Relaxed point defects in RhRu3 (P63/mmc)

Each is one defect in a periodic cell, named by the atoms that it adds and removes. Nearby atoms may have rearranged, and its site needn't be the most stable one. Unless it was free, the lattice is the bulk crystal's, which may come from another functional.

One Ru vacancy (Rh12Ru35), relaxed in r2SCAN:
47
Lattice="0 -9.3686 0 -8.1134 4.6843 0 -2.7045 -4.6843 -8.5429" pbc="T T T"
Ru -5.428 -10.922 -7.471
Rh -2.692 -10.929 -7.476
Ru -9.472 -8.582 -7.474
Ru -6.755 -8.582 -7.476
Ru -4.069 -8.596 -7.475
Rh -5.422 -6.245 -7.474
Ru -2.686 -6.237 -7.479
Ru -9.439 -3.931 -7.474
Ru -6.788 -3.931 -7.476
Ru -4.044 -3.912 -7.475
Rh -8.113 -1.56 -7.475
Rh -8.115 -7.782 -5.353
Ru -6.808 -5.468 -5.355
Ru -4.063 -10.141 -5.341
Ru -5.42 -7.806 -5.345
Rh -2.708 -7.807 -5.345
Ru -9.421 -5.464 -5.35
Ru -4.05 -5.459 -5.345
Ru -8.111 -3.127 -5.338
Rh -5.404 -3.124 -5.345
Ru -2.695 -3.117 -5.347
Ru -9.464 -0.776 -5.334
Ru -6.761 -0.776 -5.333
Ru -4.058 -8.598 -3.198
Ru -1.351 -8.598 -3.209
Ru -8.112 -6.247 -3.227
Rh -5.413 -6.246 -3.207
Ru -2.704 -6.243 -3.204
Ru -6.76 -3.91 -3.216
Ru -4.053 -3.904 -3.21
Ru -1.356 -3.904 -3.197
Rh -8.11 -1.562 -3.2
Ru -5.411 -1.563 -3.18
Rh -2.704 -1.561 -3.204
Ru -6.762 0.774 -3.191
Rh -2.701 -7.807 -1.062
Ru -6.761 -5.461 -1.074
Ru -4.058 -5.461 -1.073
Ru -1.359 -5.459 -1.062
Ru -8.102 -3.122 -1.062
Rh -5.407 -3.098 -1.054
Ru -2.714 -3.117 -1.06
Ru -6.715 -0.784 -1.052
Ru -4.101 -0.78 -1.058
Ru -1.346 -0.773 -1.066
Rh -8.118 1.561 -1.062
Ru -5.412 1.558 -1.069

One Rh vacancy (Rh11Ru36), relaxed in r2SCAN:
47
Lattice="0 -9.3686 0 -8.1134 4.6843 0 -2.7045 -4.6843 -8.5429" pbc="T T T"
Ru -5.379 -10.931 -7.476
Ru -9.48 -8.562 -7.476
Ru -6.759 -8.589 -7.475
Ru -4.041 -8.613 -7.474
Ru -8.143 -6.246 -7.474
Rh -5.409 -6.246 -7.474
Ru -2.704 -6.243 -7.475
Ru -9.481 -3.929 -7.476
Ru -6.763 -3.905 -7.475
Ru -4.043 -3.878 -7.474
Rh -8.113 -1.561 -7.476
Ru -4.013 -10.175 -5.373
Ru -9.509 -5.49 -5.373
Ru -2.704 -3.073 -5.373
Rh -8.115 -7.809 -5.341
Ru -5.414 -7.814 -5.342
Rh -2.702 -7.807 -5.341
Ru -6.765 -5.457 -5.342
Ru -4.048 -5.465 -5.342
Ru -8.108 -3.131 -5.341
Rh -5.41 -3.12 -5.341
Ru -9.475 -0.781 -5.341
Ru -6.757 -0.772 -5.341
Ru -4.057 -8.595 -3.207
Ru -1.348 -8.59 -3.204
Ru -8.119 -6.242 -3.207
Rh -5.409 -6.246 -3.204
Ru -2.698 -6.242 -3.2
Ru -6.767 -3.9 -3.2
Ru -4.051 -3.9 -3.207
Ru -1.357 -3.906 -3.204
Rh -8.113 -1.561 -3.196
Ru -5.409 -1.556 -3.204
Rh -2.704 -1.561 -3.211
Ru -6.761 0.774 -3.2
Rh -2.703 -7.809 -1.066
Ru -6.77 -5.465 -1.066
Ru -4.053 -5.457 -1.066
Rh -5.408 -3.12 -1.066
Ru -2.71 -3.131 -1.066
Ru -4.061 -0.772 -1.066
Ru -1.343 -0.781 -1.066
Rh -8.116 1.561 -1.066
Ru -5.404 1.554 -1.066
Ru -1.309 -5.49 -1.034
Ru -8.114 -3.073 -1.034
Ru -6.804 -0.806 -1.034
